Relaxed structures from a DFT study of interstitial Si in Si3N4 (P63/m)

They can include metastable forms and reference structures, such as a clean host or a free molecule. Learned potentials proposed many of the starting structures, and made any amorphous part.

A periodic cell (N96Si73, charge -2), relaxed in HSE06:
169
Lattice="0 -13.173 0 11.4082 -6.5865 0 -3.8027 6.5865 11.6245" pbc="T T T"
N 8.618 -15.349 0.72
Si 5.388 -14.691 0.724
Si 10.021 -14.328 0.728
N 5.198 -12.968 0.715
N 1.361 -11.217 0.745
N 8.974 -11.197 0.718
Si -0.22 -10.504 0.742
Si 7.384 -10.5 0.714
N 4.8 -8.755 0.723
N 7.591 -8.784 0.693
Si 9.185 -8.115 0.701
Si 6.21 -7.743 0.717
N 1.397 -6.375 0.739
N 9.003 -6.388 0.728
N 5.181 -4.609 0.719
Si 3.591 -3.916 0.726
N 1.012 -2.17 0.739
N 3.801 -2.202 0.731
Si 2.421 -1.159 0.737
N -0.014 -8.786 0.758
Si 1.574 -8.103 0.757
N 9.998 -8.573 2.141
N 10.39 -17.594 2.199
Si 7.827 -15.851 2.179
N 6.239 -15.144 2.172
N 2.417 -13.381 2.185
N 10.006 -13.377 2.172
Si 5.171 -12.023 2.17
Si 2.206 -11.664 2.192
Si 9.804 -11.652 2.176
N 3.792 -10.977 2.182
N 6.568 -11.008 2.156
Si 3.993 -9.258 2.177
N 2.413 -8.546 2.202
N 6.172 -6.783 2.165
Si 8.992 -5.452 2.192
Si 1.365 -5.415 2.19
Si 6.02 -5.061 2.171
N -0.014 -4.376 2.181
N 2.79 -4.419 2.181
N 7.616 -4.396 2.179
Si 0.191 -2.652 2.206
N 7.508 -8.796 3.535
N 8.65 -15.353 3.623
Si 5.408 -14.696 3.633
Si 10.04 -14.306 3.642
N 5.231 -12.969 3.623
N 8.934 -11.259 3.605
Si -0.208 -10.496 3.65
Si 7.373 -10.513 3.618
N 0.006 -8.776 3.647
N 4.776 -8.741 3.629
Si 9.105 -8.172 3.582
Si 6.178 -7.736 3.617
N 1.388 -6.354 3.645
N 9.018 -6.42 3.633
N 5.2 -4.609 3.628
Si 3.605 -3.92 3.636
N 3.817 -2.205 3.629
N 0.994 -2.12 3.635
Si 2.43 -1.16 3.648
N 1.374 -11.22 3.65
Si 1.588 -8.076 3.654
N 9.763 -8.908 4.929
Si 5.187 -12.016 5.08
Si 2.235 -11.656 5.098
N 3.817 -10.961 5.083
N 6.578 -10.992 5.079
Si 4.005 -9.244 5.094
N 2.428 -8.525 5.097
N -1.392 -6.753 5.08
N 6.195 -6.798 5.076
Si 9.01 -5.48 5.096
Si 1.355 -5.367 5.097
Si 6.034 -5.073 5.084
Si -1.579 -4.989 5.08
N 2.826 -4.437 5.082
N 7.636 -4.411 5.086
N 0.006 -4.305 5.098
Si 7.863 -2.693 5.082
Si 0.117 -2.48 5.149
N 6.291 -1.961 5.066
N 2.565 -0.192 5.083
N -1.027 2.194 5.097
N 8.652 -15.342 6.539
N 5.259 -12.962 6.537
N 8.95 -11.245 6.542
N 1.441 -11.099 6.541
Si -0.195 -10.483 6.544
Si 7.393 -10.494 6.54
N 0 -8.759 6.545
N 7.605 -8.795 6.539
N 4.82 -8.743 6.538
Si 1.585 -8.068 6.543
Si 6.259 -7.755 6.537
Si -1.369 -7.694 6.541
N 9.014 -6.445 6.543
N 1.391 -6.346 6.539
N 5.207 -4.624 6.535
Si 3.614 -3.905 6.536
N 1.328 -2.347 6.542
N 3.94 -2.211 6.536
Si -2.085 -1.673 6.542
Si 5.49 -1.51 6.534
Si 2.579 -1.17 6.54
Si 0.032 -0.552 6.542
Si 0.116 -2.482 7.934
Si 5.187 -12.016 7.994
N 3.817 -10.961 7.995
N 6.579 -10.992 8
Si 4.005 -9.244 7.982
N 2.428 -8.525 7.99
N -1.391 -6.755 8.004
N 6.196 -6.797 7.997
Si 1.355 -5.368 7.981
Si 6.034 -5.072 7.987
Si -1.579 -4.99 8.005
N 2.825 -4.438 7.988
N 7.636 -4.411 7.992
N 0.006 -4.307 7.985
Si 7.863 -2.693 7.997
N 6.291 -1.96 8.001
N 2.563 -0.191 7.998
Si -2.398 1.107 7.99
Si 2.235 1.518 7.984
N -1.026 2.194 7.991
N -1.646 -2.321 8.156
N 0.008 -8.777 9.447
N 4.777 -8.739 9.446
Si 1.59 -8.078 9.437
Si -1.367 -7.721 9.442
N 1.388 -6.356 9.432
N 5.199 -4.608 9.441
Si 3.602 -3.92 9.434
N 3.815 -2.204 9.438
N 0.991 -2.12 9.45
Si 5.407 -1.523 9.431
Si 2.427 -1.159 9.432
N 5.229 0.204 9.449
N 1.376 1.957 9.433
Si -0.206 2.678 9.439
Si 7.375 -10.513 9.462
N 7.508 -8.796 9.542
Si 6.18 -7.734 9.456
N -2.474 -4.676 9.48
Si -2.303 -1.584 9.501
N -2.388 0.169 9.454
N -2.756 4.406 9.456
Si 5.174 -12.024 10.903
N 3.795 -10.977 10.895
N 6.569 -11.008 10.923
Si 3.997 -9.26 10.895
N 2.418 -8.546 10.895
N -1.396 -6.797 10.914
N 6.176 -6.781 10.907
Si 1.363 -5.419 10.887
Si -1.605 -5.073 10.91
Si 6.019 -5.056 10.899
N -0.017 -4.379 10.903
N 2.783 -4.419 10.885
N 7.616 -4.393 10.898
Si 0.186 -2.654 10.877
Si 7.828 -2.674 10.903
N -1.415 -1.984 10.945
N 6.238 -1.974 10.884
N 2.406 -0.204 10.895
Si -2.416 1.14 10.895
Si 2.208 1.513 10.889
N -1.012 2.167 10.895

A periodic cell (N96Si73, charge -1, net moment 1 μB), relaxed in HSE06:
169
Lattice="0 -13.173 0 11.4082 -6.5865 0 -3.8027 6.5865 11.6245" pbc="T T T"
N 8.627 -15.35 0.722
Si 5.394 -14.693 0.71
Si 10.032 -14.332 0.727
N 5.209 -12.969 0.726
N 1.374 -11.203 0.72
N 8.976 -11.214 0.734
Si -0.213 -10.503 0.72
Si 7.393 -10.503 0.736
N 0.001 -8.789 0.727
N 4.824 -8.765 0.728
N 7.606 -8.788 0.743
Si 1.592 -8.111 0.727
Si 9.195 -8.108 0.742
Si 6.229 -7.745 0.728
N 1.408 -6.385 0.725
N 9.011 -6.382 0.729
N 5.174 -4.617 0.726
Si 3.589 -3.91 0.724
N 1.02 -2.177 0.731
N 3.802 -2.195 0.71
Si 2.421 -1.155 0.724
N 10.385 -17.585 2.174
Si 7.812 -15.84 2.173
N 6.227 -15.141 2.151
N 2.389 -13.373 2.17
N 10.004 -13.382 2.178
Si 5.185 -12.033 2.191
Si 2.211 -11.651 2.174
Si 9.815 -11.657 2.186
N 3.807 -10.982 2.177
N 6.587 -11.007 2.19
Si 4.018 -9.265 2.181
N 2.431 -8.561 2.178
N 10.035 -8.564 2.187
N 6.213 -6.796 2.177
Si 1.383 -5.432 2.177
Si 8.98 -5.431 2.18
Si 6.009 -5.074 2.179
N -0.001 -4.395 2.178
N 2.779 -4.41 2.171
N 7.601 -4.387 2.185
Si 0.212 -2.679 2.183
N 8.636 -15.345 3.627
Si 5.369 -14.732 3.612
Si 10.048 -14.323 3.635
N 5.208 -12.986 3.644
N 1.366 -11.206 3.623
N 8.982 -11.207 3.643
Si -0.213 -10.498 3.626
Si 7.391 -10.506 3.646
N 0.009 -8.786 3.623
N 7.613 -8.789 3.64
N 4.822 -8.749 3.628
Si 1.597 -8.1 3.631
Si 9.207 -8.113 3.64
Si 6.235 -7.742 3.635
N 1.435 -6.374 3.629
N 9.027 -6.388 3.628
N 5.156 -4.661 3.62
Si 3.589 -3.915 3.63
N 1.014 -2.166 3.626
N 3.773 -2.2 3.587
Si 2.413 -1.148 3.625
Si 7.777 -2.717 5.034
N 6.132 -2.221 4.975
Si 5.136 -12.009 5.092
Si 2.204 -11.651 5.079
N 6.557 -10.976 5.095
N 3.778 -10.943 5.05
Si 4.009 -9.241 5.082
N 2.423 -8.541 5.086
N -1.28 -6.767 5.065
N 6.207 -6.796 5.083
Si 9.003 -5.454 5.088
Si 1.403 -5.419 5.086
Si 6.009 -5.066 5.083
Si -1.561 -5.038 5.092
N 0.031 -4.372 5.077
N 2.798 -4.392 5.092
N 7.623 -4.429 5.084
Si 0.239 -2.657 5.096
N -1.353 -1.959 5.086
N 2.383 -0.199 5.072
N -1.019 2.181 5.085
N 8.574 -15.32 6.539
Si 7.566 -13.496 6.538
N 4.937 -12.915 6.539
N 1.373 -11.2 6.537
N 9.081 -11.03 6.539
Si -0.207 -10.493 6.537
Si 7.406 -10.497 6.54
N -0.008 -8.778 6.536
N 7.605 -8.778 6.542
N 4.813 -8.745 6.538
Si 1.586 -8.092 6.536
Si 9.208 -8.131 6.542
Si -1.363 -7.694 6.538
Si 6.227 -7.736 6.54
N 1.43 -6.368 6.538
N 9.042 -6.4 6.539
N 5.173 -4.66 6.541
Si 3.628 -3.864 6.54
N 1.063 -2.157 6.54
N 3.884 -2.166 6.539
Si 5.585 -1.452 6.539
Si 2.507 -1.144 6.539
Si 5.136 -12.008 7.987
N 6.557 -10.976 7.985
N 3.778 -10.943 8.027
Si 4.009 -9.241 7.993
N 2.423 -8.54 7.986
N -1.282 -6.767 8.011
N 6.208 -6.796 7.997
Si 1.403 -5.419 7.991
Si 6.009 -5.066 7.998
Si -1.561 -5.037 7.985
N 0.031 -4.372 8
N 2.799 -4.392 7.988
N 7.623 -4.43 7.996
Si 0.239 -2.657 7.985
Si 7.777 -2.718 8.044
N -1.353 -1.959 7.999
N 2.384 -0.199 8.006
Si -2.405 1.132 7.989
Si 2.204 1.522 7.996
N -1.02 2.181 7.989
N 6.131 -2.221 8.102
Si 7.391 -10.506 9.434
N 0.008 -8.784 9.448
N 7.614 -8.789 9.446
N 4.823 -8.749 9.447
Si 1.596 -8.098 9.439
Si -1.362 -7.735 9.442
Si 6.236 -7.742 9.445
N 1.433 -6.373 9.448
N -2.426 -4.618 9.435
Si -2.2 -1.528 9.446
N 5.209 0.187 9.435
Si -0.213 2.676 9.446
N 5.156 -4.662 9.462
Si 3.59 -3.916 9.451
N 1.013 -2.165 9.455
N 3.773 -2.201 9.49
Si 5.369 -1.56 9.466
Si 2.414 -1.148 9.453
N -2.38 0.197 9.45
N 1.366 1.966 9.451
N -2.773 4.414 9.45
Si 5.185 -12.033 10.888
N 3.807 -10.982 10.901
N 6.588 -11.007 10.891
Si 4.017 -9.264 10.893
N 2.432 -8.56 10.887
N -1.409 -6.792 10.898
N 6.216 -6.798 10.903
Si 1.382 -5.43 10.901
Si -1.593 -5.068 10.891
Si 6.01 -5.076 10.904
N -0.002 -4.393 10.898
N 2.78 -4.411 10.91
N 7.601 -4.389 10.896
Si 0.213 -2.678 10.899
Si 7.812 -2.668 10.904
N -1.374 -1.977 10.904
N 6.226 -1.969 10.926
N 2.391 -0.201 10.908
Si -2.426 1.153 10.897
Si 2.211 1.522 10.9
N -1.024 2.176 10.897

A periodic cell (N96Si73, charge +2), relaxed in HSE06:
169
Lattice="0 -13.173 0 11.4082 -6.5865 0 -3.8027 6.5865 11.6245" pbc="T T T"
Si 11.165 -17.05 0.727
N 8.66 -15.379 0.729
Si 5.567 -14.816 0.727
Si 10.033 -14.321 0.729
Si 3.272 -13.875 0.727
N 4.946 -13.052 0.725
N 8.983 -11.213 0.727
N 1.409 -11.079 0.727
Si 7.403 -10.515 0.725
N 0.002 -8.765 0.728
N 7.586 -8.806 0.723
N 4.827 -8.746 0.722
Si 1.597 -8.11 0.725
Si 9.17 -8.129 0.727
Si 6.232 -7.73 0.722
N 1.436 -6.387 0.725
N 8.955 -6.404 0.728
N 5.193 -4.601 0.725
Si 3.593 -3.924 0.726
N 0.941 -2.169 0.727
N 3.948 -2.216 0.727
Si 0.659 -0.414 0.727
N 2.341 -13.319 2.09
N 10.385 -17.589 2.177
Si 7.889 -15.875 2.202
N 6.325 -15.105 2.208
N 9.99 -13.39 2.187
Si 5.17 -11.995 2.227
Si 9.808 -11.674 2.183
Si 2.214 -11.509 2.199
N 6.596 -11.06 2.162
N 3.821 -10.947 2.175
Si 4.028 -9.216 2.179
N 2.429 -8.565 2.181
N 10.016 -8.576 2.183
N 6.196 -6.791 2.179
Si 8.98 -5.453 2.181
Si 1.395 -5.445 2.177
Si 6.021 -5.067 2.183
N -0.001 -4.43 2.179
N 2.779 -4.39 2.173
N 7.614 -4.399 2.186
Si 0.18 -2.737 2.186
Si 5.413 -14.694 3.643
N 5.178 -12.972 3.633
N 1.363 -11.189 3.638
N 8.98 -11.211 3.632
Si -0.233 -10.485 3.64
Si 7.397 -10.516 3.635
N 0.01 -8.778 3.635
N 4.827 -8.759 3.634
N 7.595 -8.8 3.62
Si 1.599 -8.105 3.638
Si 9.185 -8.117 3.639
Si 6.229 -7.739 3.634
N 1.427 -6.382 3.63
N 9.015 -6.391 3.636
N 5.184 -4.597 3.629
Si 3.596 -3.906 3.626
N 1.003 -2.164 3.606
N 3.807 -2.175 3.578
Si 2.406 -1.166 3.613
N 8.663 -15.369 3.657
Si 10.043 -14.324 3.65
Si 5.174 -12.018 5.101
Si 2.207 -11.651 5.091
N 3.797 -10.978 5.075
N 6.583 -11.012 5.081
Si 4.016 -9.259 5.086
N 2.431 -8.56 5.087
N -1.397 -6.788 5.101
N 6.201 -6.788 5.081
Si 1.385 -5.425 5.078
Si 8.986 -5.437 5.09
Si -1.586 -5.064 5.088
Si 6.016 -5.063 5.087
N 0.005 -4.384 5.075
N 2.785 -4.396 5.077
N 7.608 -4.391 5.092
Si 0.206 -2.667 5.082
Si 7.83 -2.679 5.1
N -1.38 -1.975 5.085
N 6.241 -1.965 5.087
N 2.384 -0.207 5.054
N -1.021 2.176 5.091
N 5.203 -12.973 6.541
N 1.372 -11.205 6.538
N 8.979 -11.207 6.538
Si -0.212 -10.494 6.543
Si 7.392 -10.501 6.536
N 4.828 -8.764 6.533
N 7.605 -8.785 6.533
Si 1.597 -8.104 6.536
Si 9.196 -8.107 6.539
Si 6.229 -7.739 6.534
N 1.408 -6.379 6.529
N 9.02 -6.38 6.544
N 5.179 -4.613 6.538
Si 3.594 -3.912 6.535
N 1.02 -2.171 6.529
N 3.803 -2.194 6.523
Si 5.395 -1.523 6.54
Si 2.423 -1.153 6.525
N 8.628 -15.34 6.554
N 0.005 -8.778 6.559
Si -1.376 -7.738 6.556
Si 5.18 -12.025 7.995
N 3.803 -10.979 7.989
N 6.584 -11.005 7.989
Si 4.027 -9.267 7.983
N 2.439 -8.55 7.991
N -1.415 -6.791 8.027
N 6.205 -6.788 7.987
Si 1.374 -5.428 7.972
Si -1.595 -5.063 7.986
Si 6.019 -5.064 7.989
N -0.004 -4.389 7.994
N 2.782 -4.42 7.99
N 7.611 -4.384 8.005
Si 0.212 -2.67 7.981
Si 7.814 -2.669 7.997
N -1.373 -1.975 7.988
N 6.226 -1.975 7.993
N 2.398 -0.203 7.981
Si -2.417 1.159 7.994
Si 2.212 1.522 7.99
N -1.019 2.193 8.001
Si 7.372 -10.486 9.439
N 4.861 -8.786 9.426
N 7.614 -8.78 9.446
Si 1.611 -8.106 9.434
Si 6.239 -7.738 9.434
N 1.377 -6.383 9.44
N -2.44 -4.602 9.439
N 5.178 -4.624 9.446
Si 3.595 -3.93 9.438
N 1.024 -2.171 9.434
N 3.792 -2.213 9.449
Si -2.205 -1.519 9.436
Si 5.382 -1.531 9.439
Si 2.427 -1.152 9.433
N -2.375 0.204 9.444
N 5.21 0.193 9.446
N 1.38 1.988 9.446
N 0.005 -8.76 9.502
Si -1.396 -7.751 9.467
Si -0.208 2.681 9.451
N -2.8 4.424 9.474
Si 1.368 -5.408 10.847
Si 5.177 -12.04 10.901
N 3.811 -10.986 10.894
N 6.583 -11.004 10.902
Si 4.086 -9.289 10.88
N 2.523 -8.518 10.87
N 6.186 -6.803 10.896
Si 6.005 -5.088 10.895
Si -1.589 -4.922 10.878
N 2.794 -4.472 10.912
N 0.018 -4.36 10.897
N 7.604 -4.43 10.899
Si 7.785 -2.738 10.893
Si 0.225 -2.629 10.89
N -1.374 -1.979 10.893
N 6.214 -1.99 10.896
N 2.393 -0.205 10.889
Si -2.408 1.141 10.897
Si 2.218 1.519 10.892
N -1.024 2.197 10.904
N -1.462 -6.732 10.989

A periodic cell (N96Si73, charge +3, net moment 1 μB), relaxed in HSE06:
169
Lattice="0 -13.173 0 11.4082 -6.5865 0 -3.8027 6.5865 11.6245" pbc="T T T"
Si 11.126 -16.907 0.652
N 8.674 -15.395 0.73
Si 5.406 -14.688 0.72
Si 10 -14.268 0.723
N 5.191 -12.968 0.724
N 8.99 -11.16 0.724
Si 7.384 -10.502 0.719
N 7.603 -8.769 0.73
N 0.01 -8.697 0.74
N 4.814 -8.746 0.729
Si 9.206 -8.219 0.712
Si 1.631 -8.054 0.731
Si 6.213 -7.736 0.726
N 1.434 -6.356 0.731
N 5.169 -4.629 0.727
Si 3.59 -3.918 0.729
N 3.82 -2.202 0.733
N 1.005 -2.133 0.726
Si 2.461 -1.174 0.713
N 1.177 -11.404 0.75
N 9.314 -6.375 0.755
Si -0.19 0.437 1.364
N 10.47 -17.766 2.137
Si 7.809 -15.814 2.177
N 6.24 -15.12 2.174
N 2.343 -13.376 2.179
N 9.973 -13.363 2.182
Si 5.2 -12.022 2.173
Si 2.266 -11.647 2.236
Si 9.812 -11.637 2.181
N 3.807 -10.965 2.155
N 6.586 -10.992 2.173
Si 4.021 -9.242 2.183
N 2.414 -8.586 2.175
N 10.074 -8.521 2.186
N 6.261 -6.78 2.177
Si 1.389 -5.426 2.19
Si 8.85 -5.44 2.247
Si 5.974 -5.066 2.185
N 0.003 -4.393 2.176
N 2.776 -4.39 2.184
N 7.576 -4.369 2.162
Si 0.245 -2.701 2.199
N 8.646 -15.385 3.621
Si 5.398 -14.684 3.633
Si 10.019 -14.323 3.63
N 5.196 -12.961 3.623
N 1.381 -11.221 3.644
N 8.989 -11.181 3.629
Si 7.395 -10.503 3.631
N -0.01 -8.798 3.592
N 7.611 -8.786 3.621
N 4.823 -8.747 3.628
Si 1.593 -8.106 3.634
Si 6.235 -7.74 3.64
N 1.407 -6.388 3.63
N 9.019 -6.391 3.644
N 5.169 -4.619 3.635
Si 3.587 -3.905 3.641
N 1.024 -2.173 3.643
N 3.809 -2.188 3.623
Si -0.175 -10.494 3.688
Si 9.195 -8.132 3.661
Si 2.429 -1.166 3.662
Si 5.185 -12.017 5.082
Si 2.228 -11.66 5.122
N 3.806 -10.973 5.076
N 6.587 -10.999 5.075
Si 4.014 -9.254 5.087
N 2.419 -8.568 5.08
N -1.411 -6.795 5.075
N 6.21 -6.793 5.085
Si 1.384 -5.435 5.091
Si 8.979 -5.436 5.119
Si -1.587 -5.066 5.082
Si 6.009 -5.071 5.091
N 0.004 -4.395 5.084
N 2.78 -4.407 5.086
N 7.607 -4.398 5.071
Si 0.219 -2.683 5.104
Si 7.818 -2.681 5.084
N -1.366 -1.969 5.095
N 6.24 -1.966 5.074
N 2.396 -0.207 5.096
N -1.013 2.158 5.086
N 8.632 -15.36 6.528
N 5.21 -12.971 6.529
N 8.981 -11.203 6.531
Si 7.397 -10.498 6.522
N 0.002 -8.786 6.525
N 4.822 -8.762 6.536
N 7.607 -8.784 6.538
Si 1.594 -8.107 6.54
Si -1.379 -7.745 6.529
Si 6.226 -7.742 6.541
N 1.408 -6.384 6.54
N 5.179 -4.616 6.537
Si 3.592 -3.914 6.54
N 3.808 -2.198 6.537
Si 5.398 -1.524 6.53
N 1.377 -11.205 6.551
Si -0.207 -10.498 6.556
Si 9.199 -8.113 6.552
N 9.019 -6.387 6.553
N 1.022 -2.176 6.551
Si 2.428 -1.161 6.553
Si 5.184 -12.021 7.973
N 3.806 -10.982 8.003
N 6.584 -10.997 7.975
Si 4.016 -9.263 7.988
N 2.434 -8.556 7.992
N -1.407 -6.795 7.983
N 6.193 -6.791 7.992
Si 1.382 -5.434 7.991
Si -1.587 -5.072 7.974
Si 6.013 -5.065 7.989
N -0.001 -4.393 8.006
N 2.781 -4.411 7.992
N 7.607 -4.395 7.992
Si 0.212 -2.677 8.001
Si 7.821 -2.681 7.979
N -1.377 -1.979 8.004
N 6.239 -1.971 7.982
N 2.402 -0.209 8.003
Si -2.42 1.154 8.003
Si 2.214 1.514 8.004
N -1.017 2.175 8
Si 7.401 -10.477 9.394
N 0.013 -8.782 9.447
N 4.831 -8.78 9.448
Si 1.603 -8.102 9.442
Si -1.37 -7.757 9.42
Si 6.216 -7.732 9.44
N -2.444 -4.632 9.438
N 5.178 -4.602 9.443
Si 3.587 -3.914 9.439
Si -2.211 -1.514 9.447
Si 5.398 -1.536 9.426
Si 2.427 -1.161 9.448
N 5.239 0.201 9.444
Si -0.204 2.677 9.447
N -2.776 4.408 9.434
N 7.603 -8.773 9.457
N 1.399 -6.378 9.451
N 1.016 -2.176 9.461
N 3.807 -2.198 9.454
N -2.386 0.206 9.457
N 1.38 1.967 9.456
Si 5.191 -11.993 10.842
Si -1.597 -5.11 10.85
N 3.812 -10.996 10.935
N 6.587 -10.969 10.879
Si 4.022 -9.265 10.894
N 2.446 -8.556 10.902
N -1.418 -6.812 10.893
N 6.174 -6.773 10.893
Si 1.368 -5.432 10.897
Si 6.013 -5.045 10.888
N -0.041 -4.394 10.938
N 2.765 -4.401 10.898
N 7.612 -4.39 10.905
Si 0.203 -2.673 10.901
Si 7.836 -2.689 10.875
N -1.394 -1.993 10.911
N 6.248 -1.977 10.888
N 2.434 -0.205 10.907
Si -2.412 1.165 10.896
Si 2.205 1.512 10.901
N -1.022 2.196 10.901

A periodic cell (N96Si73, charge +1, net moment 1 μB), relaxed in HSE06:
169
Lattice="0 -13.173 0 11.4082 -6.5865 0 -3.8027 6.5865 11.6245" pbc="T T T"
N 8.631 -15.351 0.726
Si 5.416 -14.69 0.722
Si 2.488 -14.341 0.707
Si 10.018 -14.309 0.722
N 5.207 -12.969 0.725
N 1.373 -11.179 0.749
N 8.982 -11.195 0.725
Si 7.387 -10.514 0.722
Si -0.229 -10.433 0.707
N 7.577 -8.795 0.724
N 0.003 -8.747 0.723
N 4.813 -8.749 0.725
Si 9.154 -8.153 0.707
Si 1.606 -8.095 0.724
Si 6.211 -7.733 0.724
N 1.425 -6.377 0.724
N 8.998 -6.393 0.749
N 5.174 -4.629 0.725
Si 3.596 -3.926 0.724
N 1.041 -2.182 0.749
N 3.832 -2.212 0.724
Si 0.002 0.002 1.452
N 10.37 -17.574 2.157
Si 7.815 -15.83 2.181
N 6.237 -15.127 2.181
N 2.413 -13.363 2.157
N 9.986 -13.379 2.181
Si 5.2 -12.023 2.181
Si 9.805 -11.661 2.181
Si 2.257 -11.603 2.199
N 3.834 -10.961 2.182
N 6.598 -11.007 2.181
Si 4.024 -9.242 2.183
N 2.429 -8.561 2.18
N 10.038 -8.577 2.157
N 6.204 -6.787 2.18
Si 1.393 -5.447 2.183
Si 8.923 -5.415 2.199
Si 5.995 -5.066 2.183
N -0.001 -4.422 2.182
N 2.78 -4.405 2.18
N 7.579 -4.371 2.182
Si 0.232 -2.736 2.199
N 8.629 -15.353 3.634
Si 5.397 -14.689 3.634
Si 10.026 -14.326 3.634
N 5.206 -12.966 3.634
N 1.384 -11.187 3.631
N 8.986 -11.195 3.634
Si -0.21 -10.492 3.636
Si 7.398 -10.499 3.634
N -0.002 -8.782 3.623
N 4.827 -8.753 3.636
N 7.61 -8.782 3.623
Si 1.594 -8.11 3.636
Si 9.195 -8.108 3.636
Si 6.23 -7.736 3.636
N 1.415 -6.386 3.636
N 9 -6.38 3.631
N 5.17 -4.615 3.636
Si 3.588 -3.908 3.636
N 1.028 -2.188 3.631
N 3.804 -2.19 3.623
Si 2.428 -1.154 3.636
Si 5.185 -12.016 5.088
Si 2.214 -11.647 5.093
N 3.804 -10.975 5.084
N 6.588 -10.996 5.084
Si 4.017 -9.258 5.088
N 2.429 -8.56 5.086
N -1.408 -6.79 5.084
N 6.202 -6.788 5.086
Si 1.383 -5.433 5.088
Si 8.984 -5.431 5.093
Si -1.589 -5.065 5.088
Si 6.013 -5.064 5.088
N 0.002 -4.39 5.084
N 2.782 -4.406 5.086
N 7.606 -4.39 5.084
Si 0.215 -2.676 5.093
Si 7.817 -2.674 5.088
N -1.368 -1.963 5.08
N 6.232 -1.968 5.084
N 2.387 -0.202 5.08
N -1.015 2.17 5.08
N 8.627 -15.348 6.539
N 5.211 -12.966 6.539
N 1.375 -11.202 6.54
N 8.982 -11.199 6.539
Si -0.21 -10.497 6.539
Si 7.396 -10.496 6.537
N 0.001 -8.782 6.534
N 4.825 -8.76 6.539
N 7.608 -8.78 6.534
Si 1.593 -8.106 6.539
Si 9.199 -8.106 6.539
Si -1.379 -7.74 6.537
Si 6.227 -7.738 6.539
N 1.409 -6.381 6.539
N 9.017 -6.38 6.54
N 5.178 -4.613 6.539
Si 3.592 -3.909 6.539
N 1.02 -2.172 6.541
N 3.803 -2.193 6.534
Si 5.395 -1.519 6.537
Si 2.424 -1.152 6.539
Si 5.185 -12.018 7.991
N 3.805 -10.977 7.995
N 6.588 -10.997 7.989
Si 4.016 -9.26 7.991
N 2.43 -8.557 7.991
N -1.409 -6.789 7.99
N 6.199 -6.788 7.991
Si 1.381 -5.431 7.991
Si -1.591 -5.064 7.991
Si 6.015 -5.063 7.991
N 0 -4.389 7.996
N 2.783 -4.409 7.991
N 7.608 -4.388 7.995
Si 0.212 -2.673 7.993
Si 7.819 -2.673 7.991
N -1.374 -1.97 7.991
N 6.234 -1.968 7.989
N 2.397 -0.203 7.991
Si -2.421 1.157 7.993
Si 2.213 1.522 7.993
N -1.019 2.179 7.991
Si 7.393 -10.494 9.437
N 0.002 -8.78 9.446
N 4.827 -8.763 9.444
N 7.606 -8.78 9.446
Si 1.596 -8.105 9.442
Si -1.376 -7.738 9.437
Si 6.225 -7.737 9.442
N 1.406 -6.381 9.444
N 5.18 -4.61 9.444
Si 3.591 -3.912 9.442
N 1.02 -2.173 9.446
N 3.804 -2.195 9.446
Si -2.211 -1.518 9.442
Si 5.395 -1.522 9.437
Si 2.424 -1.154 9.442
N -2.392 0.207 9.446
N 1.376 1.972 9.446
Si -0.209 2.677 9.442
N -2.432 -4.62 9.45
N 5.221 0.205 9.45
N -2.785 4.42 9.45
Si 5.18 -12.015 10.894
N 3.804 -10.979 10.907
N 6.58 -10.982 10.899
Si 4.02 -9.261 10.894
N 2.438 -8.554 10.894
N -1.391 -6.79 10.899
N 6.193 -6.783 10.894
Si 1.378 -5.434 10.894
Si -1.587 -5.062 10.894
Si 6.014 -5.059 10.894
N -0.002 -4.388 10.907
N 2.782 -4.417 10.894
N 7.61 -4.387 10.907
Si 0.211 -2.67 10.896
Si 7.819 -2.677 10.894
N -1.377 -1.975 10.896
N 6.224 -1.983 10.899
N 2.402 -0.204 10.896
Si -2.418 1.157 10.896
Si 2.211 1.519 10.896
N -1.021 2.184 10.896
